Relaxed structures from a DFT study of the reaction Si-CH3 + HF → Si-F + CH4 of one molecule with one Si-CH3 bond in hydrogenated amorphous silicon carbide (SiC:H) with 42% H (modelled as Si40C44H60)

They can include metastable forms, forms that only their symmetry keeps from distorting, and reference structures, such as a clean host or a free molecule. Many lattices were held, and may come from another functional. Learned potentials proposed many of the starting structures, and made any amorphous part.

A cell of the film with the gas or its products, at a minimum along the reaction's path (44 C, 1 F, 61 H and 40 Si atoms), relaxed in r2SCAN+rVV10:
146
Lattice="10.943 0.0954 0.0464 0.0958 11.2304 -0.11 0.0471 -0.1086 11.5707" pbc="T T T"
H 4.737 2.073 0.025
H 0.755 7.302 0.043
Si 9.632 3.098 0.056
C 7.893 3.931 0.089
Si 8.397 5.729 0.071
H 7.168 7.867 0.138
H 7.925 10.874 0.07
H 3.079 1.051 0.197
C 6.886 6.81 0.245
H 5.606 10.994 0.268
Si 4.032 4.324 0.404
H 10.094 9.63 0.416
C 10.863 10.393 0.581
Si 1.598 9.49 0.728
Si 3.079 6.849 0.869
C 1.402 7.644 0.856
H 2.791 3.815 1.062
H 10.61 5.914 1.098
C 4.494 8.041 1.186
H 7.9 10.295 1.364
C 7.011 1.767 1.54
C 9.594 5.886 1.507
H 10.605 10.946 1.495
H 6.061 1.224 1.646
Si 6.934 3.688 1.713
C 5.352 4.794 1.698
H 0.363 2.841 1.816
C 10.207 2.952 1.838
Si 5.835 6.727 1.758
H 0.916 7.366 1.794
H 3.009 5.911 2.025
H 9.432 6.853 1.983
H 2.907 11.161 1.977
F 7.877 9.86 2.215
C 2.517 10.16 2.205
H 7.619 1.396 2.38
H 9.863 2.045 2.352
H 4.868 4.5 2.638
Si 9.574 4.485 2.748
Si 3.878 8.969 2.668
H 10.174 8.498 2.768
H 7.664 7.634 3.035
H 1.853 10.274 3.07
C 7.806 4.207 3.33
H 4.675 1.072 3.419
C 6.727 7.177 3.396
H 3.171 7.849 3.392
C 10.421 8.177 3.784
H 9.352 0.128 3.86
H 10.507 4.771 3.877
H 10.228 7.11 3.894
H 0.559 8.229 3.88
C 4.998 9.652 3.944
H 7.84 3.307 3.972
H 4.649 5.562 4.022
H 0.184 10.852 4.011
H 2.169 1.397 4.158
H 5.35 2.733 4.337
H 7.537 0.377 4.423
Si 7.042 5.629 4.381
Si 5.118 0.19 4.527
C 10.135 11.003 4.525
Si 6.232 8.495 4.697
C 5.218 5.348 4.937
Si 9.62 9.287 5.032
H 2.679 3.672 5.097
C 6.808 0.593 5.211
H 9.272 5.783 5.264
H 2.483 9.011 5.328
H 6.89 1.656 5.45
H 2.935 6.62 5.404
Si 4.998 3.6 5.48
C 7.795 9.113 5.537
Si 3.892 9.48 5.487
Si 2.522 1.379 5.608
H 9.832 2.279 5.65
C 8.315 5.935 5.783
C 3.853 0.114 5.939
H 1.006 5.748 5.865
C 3.159 3.162 5.963
Si 10.166 0.901 6.108
H 0.307 4.154 6.117
Si 4.242 6.457 6.106
H 1.334 10.829 6.139
C 5.024 8.137 6.253
C 1.061 0.652 6.549
Si 7.43 10.724 6.539
C 0.834 4.974 6.622
Si 8.432 7.705 6.658
H 0.123 7.998 6.739
C 10.124 8.647 6.742
C 6.281 3.64 6.848
Si 7.952 4.538 7.08
H 6.514 2.633 7.206
Si 2.44 4.309 7.334
H 0.164 5.376 7.389
C 8.964 0.268 7.484
H 5.322 1.607 7.545
H 10.019 3.079 7.459
Si 4.538 0.379 7.624
C 3.834 5.545 7.7
C 5.995 10.375 7.847
C 9.114 3.279 8.043
H 1.394 7.085 8.02
Si 5.753 8.474 7.975
H 2.829 9.411 8.073
Si 9.946 9.968 8.121
Si 5.148 4.286 8.212
C 7.483 7.747 8.289
Si 1.387 0.63 8.378
Si 7.745 5.951 8.837
Si 8.693 1.603 8.884
H 0.545 1.736 8.871
H 9.498 3.89 8.868
C 3.236 0.846 8.963
C 1.704 7.295 9.048
C 0.536 10.404 9.044
C 2.169 3.671 9.094
Si 1.902 9.141 9.238
H 1.241 3.141 9.28
Si 3.428 6.552 9.254
Si 3.753 2.691 9.367
Si 8.213 9.136 9.443
C 6.294 4.917 9.524
C 4.867 7.757 9.52
Si 6.565 10.886 9.534
H 2.122 4.573 9.714
H 0.971 6.825 9.708
C 7.046 1.471 9.815
H 10.031 5.345 9.762
C 9.217 6.031 10
H 9.632 7.042 9.987
Si 6.548 3.268 10.43
Si 5.592 6.292 10.534
Si 3.475 0.023 10.663
C 9.549 1.398 10.653
Si 10.95 0.201 10.814
H 8.644 8.644 10.776
C 2.744 9.594 10.807
C 5.299 10.543 10.859
H 1.217 0.937 11.04
C 4.783 2.857 10.964
H 10.659 3.908 10.997
C 3.803 5.776 10.98
Si 4.487 8.854 11.032
Si 7.884 1.016 11.469

A cell of the film with the gas or its products, at a minimum along the reaction's path (44 C, 1 F, 61 H and 40 Si atoms), relaxed in r2SCAN+rVV10:
146
Lattice="10.943 0.0954 0.0464 0.0958 11.2304 -0.11 0.0471 -0.1086 11.5707" pbc="T T T"
H 4.679 2.139 0.013
Si 9.547 3.147 0.028
C 7.824 4.004 0.07
Si 8.337 5.801 0.075
H 7.1 7.943 0.11
H 7.84 10.917 0.075
H 2.998 1.111 0.163
C 6.822 6.885 0.219
H 5.535 11.049 0.228
Si 3.956 4.392 0.36
H 9.996 9.736 0.431
C 10.798 10.475 0.537
C 1.304 7.692 0.702
Si 1.514 9.536 0.663
Si 2.994 6.921 0.795
H 2.704 3.891 1.006
H 10.544 5.924 1.117
C 4.414 8.109 1.123
H 10.589 11.072 1.435
C 6.924 1.828 1.495
C 9.532 5.933 1.539
H 5.974 1.283 1.591
H 0.728 7.38 1.57
Si 6.841 3.746 1.676
C 5.264 4.866 1.658
Si 5.745 6.794 1.714
H 0.255 2.857 1.812
C 10.1 2.973 1.81
H 2.917 5.993 1.955
H 9.419 6.899 2.041
H 2.779 11.169 1.992
C 2.417 10.149 2.181
H 7.524 1.455 2.341
H 9.742 2.062 2.306
H 4.78 4.575 2.599
Si 3.837 9.021 2.628
Si 9.467 4.492 2.745
H 7.57 7.698 3.003
H 1.736 10.225 3.039
C 7.689 4.258 3.3
H 4.589 1.166 3.383
C 6.623 7.256 3.357
H 1.093 7.932 3.38
H 3.288 7.857 3.397
F 9.563 8.476 3.643
H 9.349 0.233 3.749
H 1.7 6.298 3.737
H 10.89 6.698 3.682
H 10.366 4.672 3.917
C 0.903 7.015 3.929
C 4.941 9.755 3.892
H 7.692 3.364 3.95
H 4.548 5.631 3.998
H 0.121 10.816 3.996
H 2.106 1.476 4.111
H 5.265 2.808 4.308
Si 6.944 5.698 4.335
H 7.476 0.491 4.414
Si 5.043 0.287 4.489
C 10.054 11.049 4.45
Si 6.125 8.568 4.668
C 5.129 5.417 4.906
H 0.884 7.268 4.984
Si 9.399 9.407 4.959
H 2.595 3.754 5.099
C 6.726 0.695 5.187
H 9.179 5.885 5.194
H 2.414 9.095 5.25
H 6.806 1.754 5.433
H 2.855 6.676 5.444
Si 3.817 9.56 5.434
Si 4.919 3.671 5.454
C 7.653 9.213 5.531
Si 2.449 1.451 5.564
H 9.754 2.324 5.551
C 8.223 6.012 5.727
C 3.779 0.188 5.9
C 3.086 3.224 5.947
H 0.861 5.661 5.863
Si 10.089 0.96 6.045
Si 4.17 6.519 6.093
H 1.263 10.892 6.083
H 0.223 4.083 6.245
C 4.934 8.209 6.215
C 0.983 0.715 6.491
Si 7.321 10.82 6.521
Si 8.331 7.768 6.602
C 10.026 8.706 6.595
C 0.743 4.947 6.676
H 10.973 8.166 6.664
C 6.214 3.71 6.813
Si 7.886 4.612 7.037
H 6.455 2.704 7.166
Si 2.382 4.35 7.343
C 8.883 0.341 7.424
H 9.916 3.096 7.37
H 0.095 5.383 7.443
H 5.246 1.675 7.504
Si 4.456 0.451 7.59
C 3.779 5.592 7.681
C 5.91 10.45 7.819
H 1.423 7.192 7.881
Si 5.681 8.545 7.934
C 9.044 3.336 7.983
H 2.775 9.504 8.021
Si 9.866 10.033 8.03
Si 5.093 4.343 8.191
C 7.415 7.805 8.243
Si 1.309 0.701 8.325
Si 8.617 1.672 8.847
H 0.464 1.812 8.802
H 9.48 3.948 8.782
Si 7.693 6.012 8.813
C 3.158 0.915 8.923
C 1.657 7.372 8.937
C 0.455 10.462 8.967
C 2.121 3.722 9.105
Si 3.369 6.616 9.208
Si 1.836 9.214 9.173
Si 3.701 2.746 9.35
H 1.195 3.19 9.294
Si 8.151 9.201 9.38
C 6.241 4.978 9.496
H 0.879 6.874 9.522
C 4.805 7.822 9.476
Si 6.494 10.957 9.502
H 2.075 4.628 9.718
C 6.977 1.536 9.78
H 9.96 5.39 9.762
C 9.156 6.091 9.993
H 9.585 7.097 9.968
Si 6.492 3.328 10.408
Si 5.535 6.359 10.495
Si 3.398 0.09 10.622
C 9.472 1.458 10.606
Si 10.869 0.258 10.75
H 8.62 8.705 10.696
C 2.668 9.662 10.751
C 5.223 10.611 10.817
H 1.146 0.987 10.949
C 4.726 2.916 10.944
C 3.743 5.842 10.929
H 10.589 3.96 10.992
Si 4.413 8.923 10.978
Si 7.811 1.03 11.442
H 0.786 7.279 11.388

A cell of the film after the reaction, with the volatile product taken out (43 C, 1 F, 57 H and 40 Si atoms), relaxed in r2SCAN+rVV10:
141
Lattice="10.943 0.0954 0.0464 0.0958 11.2304 -0.11 0.0471 -0.1086 11.5707" pbc="T T T"
H 4.65 2.173 -0.001
Si 9.54 3.207 0.026
C 7.813 4.054 0.062
Si 8.315 5.857 0.058
H 0.622 7.421 0.099
H 7.06 7.987 0.105
H 7.834 10.96 0.077
H 2.987 1.152 0.155
C 6.792 6.927 0.215
H 5.521 11.088 0.229
Si 3.944 4.423 0.374
H 9.993 9.781 0.439
C 10.786 10.528 0.558
Si 1.51 9.61 0.707
Si 2.974 6.953 0.855
C 1.3 7.77 0.882
H 2.707 3.908 1.037
H 10.528 6.014 1.077
C 4.397 8.141 1.156
C 6.932 1.874 1.5
C 9.517 6.028 1.501
H 10.559 11.124 1.452
H 5.979 1.335 1.598
Si 6.854 3.792 1.679
C 5.266 4.895 1.665
Si 5.737 6.827 1.725
H 0.272 2.958 1.79
C 10.116 3.074 1.811
H 0.831 7.532 1.845
H 2.755 0.048 2.046
H 2.918 6.009 2.007
H 9.416 6.996 2.003
C 2.449 10.284 2.17
H 7.533 1.496 2.343
H 9.768 2.173 2.332
H 4.784 4.599 2.606
Si 3.791 9.077 2.635
Si 9.489 4.613 2.727
H 7.578 7.72 3.013
H 1.791 10.41 3.038
C 7.717 4.317 3.298
H 4.596 1.175 3.384
C 6.627 7.282 3.363
H 3.085 7.964 3.367
H 9.35 0.155 3.757
F 9.855 8.272 3.848
H 7.757 3.416 3.939
H 10.416 4.884 3.863
C 4.92 9.758 3.909
H 4.541 5.658 3.992
H 0.144 10.794 3.997
H 2.093 1.499 4.116
H 5.255 2.831 4.312
Si 6.941 5.728 4.346
H 7.474 0.498 4.406
Si 5.037 0.296 4.494
C 10.075 10.993 4.454
Si 6.123 8.584 4.676
C 5.116 5.448 4.905
Si 9.468 9.347 5.004
H 2.58 3.772 5.074
C 6.726 0.697 5.184
H 9.165 5.911 5.212
H 2.393 9.124 5.279
H 6.8 1.757 5.433
H 2.831 6.718 5.379
H 9.744 2.287 5.513
Si 4.9 3.7 5.452
C 7.681 9.207 5.516
Si 3.803 9.586 5.45
Si 2.438 1.476 5.569
C 8.21 6.031 5.746
H 0.908 5.845 5.849
C 3.774 0.218 5.904
C 3.061 3.259 5.936
Si 10.088 0.936 6.038
H 0.214 4.249 6.086
Si 4.137 6.553 6.078
H 1.276 10.9 6.09
C 4.921 8.234 6.223
C 0.979 0.72 6.494
Si 7.332 10.823 6.515
C 0.737 5.065 6.6
Si 8.321 7.777 6.629
H 10.97 8.145 6.716
C 10.03 8.702 6.669
C 6.185 3.742 6.818
Si 7.861 4.633 7.043
H 6.417 2.736 7.179
H 9.887 3.109 7.307
Si 2.343 4.402 7.313
C 8.883 0.347 7.43
H 11.005 5.553 7.414
H 5.24 1.702 7.519
Si 4.452 0.477 7.594
C 3.735 5.642 7.675
C 5.906 10.47 7.818
Si 5.657 8.568 7.947
C 9.041 3.358 7.955
H 1.263 7.157 8.028
H 2.736 9.49 8.041
Si 9.858 10.045 8.066
Si 5.053 4.385 8.187
Si 1.296 0.716 8.328
C 7.387 7.833 8.258
H 9.509 3.971 8.734
Si 8.614 1.702 8.845
H 0.451 1.831 8.796
Si 7.655 6.035 8.814
C 3.144 0.94 8.923
C 1.601 7.386 9.043
C 0.442 10.491 8.995
C 2.077 3.76 9.072
Si 3.329 6.648 9.23
Si 1.808 9.232 9.21
Si 3.665 2.785 9.338
H 1.153 3.225 9.261
Si 8.129 9.224 9.402
C 6.199 5.014 9.499
C 4.769 7.853 9.489
Si 6.484 10.984 9.506
H 2.027 4.661 9.694
H 9.923 5.409 9.75
H 0.888 6.929 9.734
C 6.969 1.568 9.781
H 9.567 7.123 9.923
C 9.128 6.123 9.972
Si 6.471 3.363 10.406
Si 5.497 6.393 10.507
Si 3.384 0.12 10.625
C 9.466 1.508 10.613
H 8.591 8.728 10.721
Si 10.861 0.305 10.766
C 2.65 9.692 10.776
C 5.208 10.639 10.821
C 4.699 2.954 10.934
H 1.14 1.034 10.96
H 10.578 4.012 10.972
C 3.704 5.88 10.96
Si 4.392 8.952 11
Si 7.808 1.074 11.444

A cell of the film with the gas or its products, at a minimum along the reaction's path (44 C, 1 F, 61 H and 40 Si atoms), relaxed in r2SCAN+rVV10:
146
Lattice="11.3069 0.6532 0.2007 0.643 11.8084 0.0345 0.1989 0.0314 11.1319" pbc="T T T"
Si 8.949 5.265 0.292
C 3.967 2.879 0.357
H 3.045 10.416 0.423
H 11.156 6.164 0.51
C 10.317 12.191 0.487
H 3.56 1.887 0.563
H 1.639 6.135 0.64
Si 9.083 2.154 0.74
C 7.159 2.281 0.718
Si 1.453 8.555 0.832
Si 5.694 5.443 0.893
H 5.408 6.91 0.89
C 10.851 9.29 0.997
Si 6.555 0.584 1.168
C 10.336 6.096 1.234
H 1.544 4.492 1.52
C 7.451 5.131 1.562
H 5.569 10.253 1.565
H 5.209 0.713 1.749
Si 3.968 4.065 1.791
C 8.197 8.246 1.795
Si 10.071 10.948 1.936
H 10.694 5.451 2.042
Si 10.084 7.835 1.984
H 3.014 1.022 2.133
Si 7.494 3.354 2.239
C 2.255 4.607 2.34
C 9.291 2.818 2.472
C 8.229 11.419 2.462
H 10.076 3.57 2.568
Si 7.565 6.651 2.627
C 2.148 8.584 2.551
C 5.637 9.961 2.623
H 2.233 5.631 2.715
H 2.838 7.757 2.749
H 5.041 9.049 2.69
H 2.703 9.518 2.705
Si 7.508 9.729 2.938
C 3.435 1.065 3.141
H 1.929 3.948 3.151
H 0.479 6.249 3.216
H 9.396 2.085 3.273
Si 4.596 2.585 3.407
H 5.329 5.884 3.437
C 6.517 2.493 3.541
H 8.677 6.432 3.603
H 5.409 7.627 3.594
C 6.004 6.72 3.672
C 11.021 7.634 3.72
C 10.905 10.703 3.685
H 2.582 1.249 3.817
Si 0.737 8.579 3.752
Si 4.862 11.263 3.764
H 11.515 11.594 3.929
Si 7.11 0.741 3.985
H 8.032 4.872 4.508
H 3.835 10.53 4.567
F 3.01 6.754 4.8
C 8.065 9.636 4.836
C 6.188 11.887 4.89
H 9.305 1.313 5.104
H 1.34 4.783 5.117
H 1.273 8.759 5.125
Si 9.656 10.691 5.148
C 4.498 3.104 5.183
Si 6.387 3.321 5.21
C 8.47 0.628 5.29
H 1.152 3.04 5.317
C 7.441 4.835 5.44
Si 6.613 6.503 5.409
H 3.316 6.243 5.548
Si 10.422 7.183 5.548
C 1.479 3.957 5.827
Si 8.31 8.026 5.776
Si 4.93 1.418 6.003
Si 6.746 10.487 5.963
H 9.472 3.348 6.07
H 2.576 0.88 6.246
H 5.658 9.491 6.219
Si 3.282 3.906 6.275
H 11.518 7.873 6.274
H 5.511 6.628 6.398
C 6.543 2.118 6.595
H 3.646 5.338 6.583
Si 8.798 4.526 6.697
C 3.449 0.691 6.889
H 10.931 9.51 6.944
C 10.217 10.335 6.934
H 0.775 11.731 6.947
Si 7.796 0.845 7.046
C 10.142 5.824 7.014
H 4.188 11.414 6.992
H 11.122 2.528 7.218
Si 0.38 4.202 7.343
H 2.625 8.024 7.413
H 3.4 3.284 7.612
C 8.346 8.154 7.649
C 7.431 11.153 7.622
H 5.498 4.296 7.743
H 3.205 1.072 7.88
Si 11.057 11.661 7.95
Si 6.427 3.164 8.02
C 11.114 3.163 8.107
H 7.368 7.926 8.085
Si 8.746 9.865 8.073
H 11.488 8.459 8.176
C 8.066 4 8.333
H 6.543 6.259 8.265
Si 9.647 7.027 8.495
C 2.75 7.922 8.504
H 3.188 10.627 8.451
C 9.014 1.003 8.621
H 0.57 2.085 8.575
H 3.81 7.687 8.684
C 1.421 4.853 8.822
H 2.331 4.243 8.862
H 4.601 2.188 8.975
Si 9.466 2.914 8.996
C 11.202 7.922 9.094
C 5.66 1.987 9.204
Si 2.369 9.656 9.196
Si 6.476 11.931 9.154
Si 7.303 5.471 9.259
Si 1.6 6.654 9.296
H 5.132 11.306 9.252
C 11.874 10.802 9.367
H 0.824 4.502 9.685
H 5.02 4.915 9.831
C 9.13 9.786 9.915
C 8.629 6.539 10.077
H 0.876 0.794 10.224
Si 10.859 9.388 10.178
Si 9.183 11.652 10.25
C 5.979 4.743 10.343
H 3.601 3.315 10.635
H 6.72 8.546 10.644
Si 0.917 11.279 10.601
C 7.366 11.582 10.73
Si 5.918 2.891 10.781
C 9.81 3.571 10.753
H 10.906 3.664 10.839
Si 8.174 8.335 10.91
H 7.185 10.526 10.929
C 2.127 6.964 11.09
H 3.232 6.961 11.086
C 2.337 10.086 11.059

A cell of the film with the gas or its products, at a minimum along the reaction's path (44 C, 1 F, 61 H and 40 Si atoms), relaxed in r2SCAN+rVV10:
146
Lattice="11.3069 0.6532 0.2007 0.643 11.8084 0.0345 0.1989 0.0314 11.1319" pbc="T T T"
Si 9.024 5.344 0.309
C 3.924 3.104 0.4
H 11.18 6.331 0.42
H 3.09 10.484 0.472
C 10.355 12.274 0.515
H 3.448 2.141 0.596
C 7.161 2.373 0.73
H 1.701 6.172 0.702
Si 9.099 2.236 0.76
Si 5.811 5.557 0.901
H 5.501 7.018 0.912
Si 1.507 8.605 0.874
C 10.906 9.372 1.031
Si 6.584 0.665 1.182
C 10.425 6.197 1.201
C 7.536 5.214 1.58
H 5.636 10.321 1.591
H 5.229 0.781 1.741
H 0.942 2.941 1.754
Si 4.097 4.244 1.841
C 8.263 8.319 1.829
H 10.889 5.551 1.949
Si 10.15 7.904 2.001
Si 10.118 11.029 1.964
H 3.063 1.076 2.157
Si 7.504 3.432 2.255
F 2.832 5.178 2.3
C 9.276 2.894 2.49
C 8.268 11.508 2.487
H 10.009 3.688 2.562
C 2.208 8.594 2.596
C 5.704 10.024 2.648
Si 7.638 6.723 2.661
H 5.108 9.112 2.709
C 0.958 2.962 2.847
H 2.816 7.699 2.777
H 2.833 9.479 2.762
Si 7.571 9.806 2.966
C 3.505 1.113 3.157
H 0.613 2.003 3.238
H 1.964 3.167 3.195
H 0.311 3.756 3.221
H 0.571 6.317 3.228
H 9.426 2.18 3.299
Si 4.599 2.67 3.449
H 5.401 5.95 3.473
C 6.524 2.583 3.559
H 8.748 6.493 3.635
H 5.478 7.699 3.597
C 6.069 6.792 3.701
C 11.091 7.683 3.738
C 10.958 10.776 3.72
H 2.66 1.254 3.848
Si 0.783 8.64 3.776
Si 4.93 11.325 3.786
Si 7.141 0.829 4.01
H 11.576 11.661 3.962
H 8.069 4.944 4.537
H 3.891 10.595 4.577
C 8.118 9.722 4.865
C 6.229 11.97 4.928
H 9.343 1.407 5.13
H 1.325 4.763 5.088
C 4.526 3.192 5.218
Si 6.412 3.407 5.241
H 1.34 8.793 5.15
Si 9.703 10.781 5.179
C 8.51 0.719 5.312
H 1.268 3.043 5.447
Si 6.67 6.59 5.445
C 7.481 4.912 5.471
Si 10.478 7.245 5.571
Si 8.373 8.109 5.798
C 1.531 4.019 5.869
Si 4.952 1.511 6.034
Si 6.795 10.571 5.996
H 9.522 3.428 6.086
H 2.621 0.916 6.221
H 5.711 9.57 6.248
Si 3.344 4.125 6.266
H 3.671 5.574 6.344
H 11.571 7.939 6.301
H 5.576 6.743 6.433
C 6.573 2.2 6.631
Si 8.844 4.599 6.722
C 3.464 0.807 6.918
C 10.187 5.898 7.042
H 10.972 9.588 6.968
C 10.266 10.422 6.963
H 0.832 11.809 6.98
Si 7.836 0.93 7.073
H 4.222 11.544 7.128
H 11.164 2.605 7.238
Si 0.43 4.276 7.372
H 2.7 8.073 7.476
H 3.515 3.578 7.633
C 8.405 8.24 7.672
C 7.475 11.238 7.654
H 5.565 4.402 7.77
H 3.166 1.278 7.857
Si 11.112 11.741 7.981
C 11.16 3.235 8.13
Si 6.465 3.252 8.056
H 7.426 8.003 8.1
Si 8.794 9.95 8.104
H 11.559 8.537 8.208
H 6.619 6.338 8.269
C 8.118 4.067 8.361
Si 9.704 7.111 8.517
H 3.255 10.688 8.509
C 9.064 1.079 8.647
H 0.618 2.153 8.594
C 2.807 7.984 8.569
H 3.864 7.749 8.763
H 2.342 4.288 8.916
C 1.445 4.915 8.868
H 4.605 2.287 8.975
Si 9.518 2.987 9.021
C 11.26 8.002 9.122
C 5.654 2.086 9.245
Si 2.422 9.722 9.247
Si 6.508 12.024 9.183
Si 7.368 5.552 9.271
Si 1.649 6.713 9.344
H 5.169 11.387 9.283
C 11.93 10.882 9.401
H 0.83 4.58 9.723
H 5.074 5.063 9.856
C 9.185 9.864 9.946
C 8.686 6.618 10.098
Si 10.915 9.467 10.208
H 0.938 0.864 10.275
Si 9.23 11.729 10.274
C 6.032 4.851 10.354
Si 0.965 11.352 10.642
H 3.627 3.578 10.656
H 6.78 8.627 10.68
C 7.414 11.666 10.744
Si 5.915 3.008 10.813
C 9.859 3.642 10.778
H 10.956 3.71 10.874
Si 8.234 8.412 10.939
H 7.228 10.61 10.934
C 2.167 7.005 11.142
H 3.273 7.015 11.132
C 2.381 10.15 11.113

A cell of the film after the reaction, with the volatile product taken out (43 C, 1 F, 57 H and 40 Si atoms), relaxed in r2SCAN+rVV10:
141
Lattice="11.3069 0.6532 0.2007 0.643 11.8084 0.0345 0.1989 0.0314 11.1319" pbc="T T T"
Si 9.027 5.343 0.322
C 3.955 3.079 0.39
H 11.213 6.277 0.501
H 3.097 10.457 0.474
C 10.368 12.267 0.521
H 3.49 2.109 0.573
C 7.198 2.374 0.746
H 1.714 6.146 0.693
Si 9.132 2.235 0.767
Si 5.795 5.561 0.913
H 5.502 7.025 0.921
Si 1.508 8.583 0.872
C 10.907 9.357 1.032
Si 6.602 0.672 1.193
C 10.421 6.172 1.25
C 7.53 5.218 1.593
H 5.619 10.334 1.601
H 5.249 0.798 1.757
Si 4.07 4.221 1.831
C 8.256 8.324 1.835
H 10.837 5.523 2.03
Si 10.146 7.899 2.014
Si 10.123 11.023 1.97
H 3.097 1.102 2.118
Si 7.547 3.439 2.269
F 2.709 5.007 2.291
C 9.336 2.893 2.502
C 8.274 11.508 2.495
H 10.121 3.644 2.604
C 2.207 8.567 2.596
Si 7.629 6.731 2.669
H 5.091 9.136 2.73
C 5.687 10.048 2.661
H 2.797 7.66 2.783
H 2.852 9.438 2.756
Si 7.56 9.816 2.974
C 3.482 1.156 3.139
H 0.559 6.314 3.241
H 9.441 2.153 3.297
Si 4.617 2.682 3.439
H 5.392 5.957 3.48
C 6.547 2.59 3.562
H 8.737 6.509 3.646
H 5.467 7.707 3.602
C 6.058 6.8 3.708
C 11.085 7.688 3.748
C 10.961 10.773 3.725
H 2.605 1.343 3.784
Si 0.786 8.638 3.78
Si 4.904 11.36 3.791
Si 7.142 0.833 4.017
H 11.575 11.662 3.966
H 8.07 4.962 4.542
H 3.862 10.634 4.582
C 8.109 9.73 4.873
C 6.217 11.986 4.931
H 1.255 4.675 4.99
H 9.34 1.41 5.136
C 4.535 3.204 5.204
Si 6.419 3.416 5.24
H 1.349 8.793 5.152
Si 9.702 10.781 5.184
C 8.509 0.719 5.319
H 1.26 2.968 5.421
C 7.48 4.924 5.474
Si 6.66 6.597 5.453
Si 10.469 7.254 5.573
C 1.5 3.971 5.798
Si 8.363 8.116 5.805
Si 4.95 1.533 6.037
Si 6.784 10.583 5.998
H 9.512 3.429 6.089
H 2.621 0.937 6.231
Si 3.315 4.157 6.182
H 3.593 5.62 6.164
H 11.559 7.949 6.306
H 5.697 9.585 6.251
H 5.566 6.739 6.444
C 6.577 2.21 6.632
Si 8.841 4.605 6.723
C 3.462 0.848 6.933
C 10.187 5.901 7.033
H 10.969 9.588 6.974
C 10.265 10.423 6.968
H 0.836 11.803 6.984
Si 7.836 0.935 7.078
H 11.154 2.587 7.238
H 4.219 11.591 7.174
Si 0.427 4.263 7.33
H 2.7 8.066 7.47
H 3.506 3.701 7.578
C 8.404 8.241 7.679
C 7.473 11.243 7.658
H 5.568 4.411 7.779
H 3.164 1.346 7.858
Si 11.114 11.74 7.986
C 11.158 3.232 8.119
Si 6.471 3.263 8.057
H 7.426 8.005 8.112
Si 8.793 9.953 8.108
H 11.561 8.537 8.207
H 6.623 6.346 8.288
C 8.123 4.077 8.365
Si 9.709 7.11 8.518
H 3.263 10.678 8.512
H 0.62 2.159 8.584
C 2.808 7.975 8.562
C 9.067 1.081 8.652
C 1.44 4.907 8.831
H 3.866 7.739 8.754
H 2.325 4.267 8.909
H 4.625 2.295 8.999
Si 9.521 2.991 9.023
C 11.263 7.999 9.12
Si 2.426 9.71 9.245
Si 6.516 12.031 9.191
C 5.679 2.094 9.251
Si 7.377 5.557 9.284
Si 1.65 6.7 9.331
H 5.173 11.405 9.294
C 11.935 10.876 9.403
H 0.794 4.583 9.669
H 5.088 5.047 9.861
C 9.188 9.866 9.95
C 8.699 6.62 10.109
Si 10.917 9.461 10.209
H 0.953 0.85 10.284
Si 9.237 11.731 10.28
C 6.044 4.853 10.369
H 3.665 3.55 10.641
Si 0.976 11.339 10.647
H 6.783 8.625 10.678
Si 5.95 3.009 10.822
C 9.871 3.645 10.78
C 7.42 11.672 10.754
H 10.967 3.727 10.87
Si 8.237 8.415 10.944
H 7.232 10.616 10.948
C 2.172 6.983 11.133
H 3.278 7.001 11.118
C 2.386 10.128 11.113
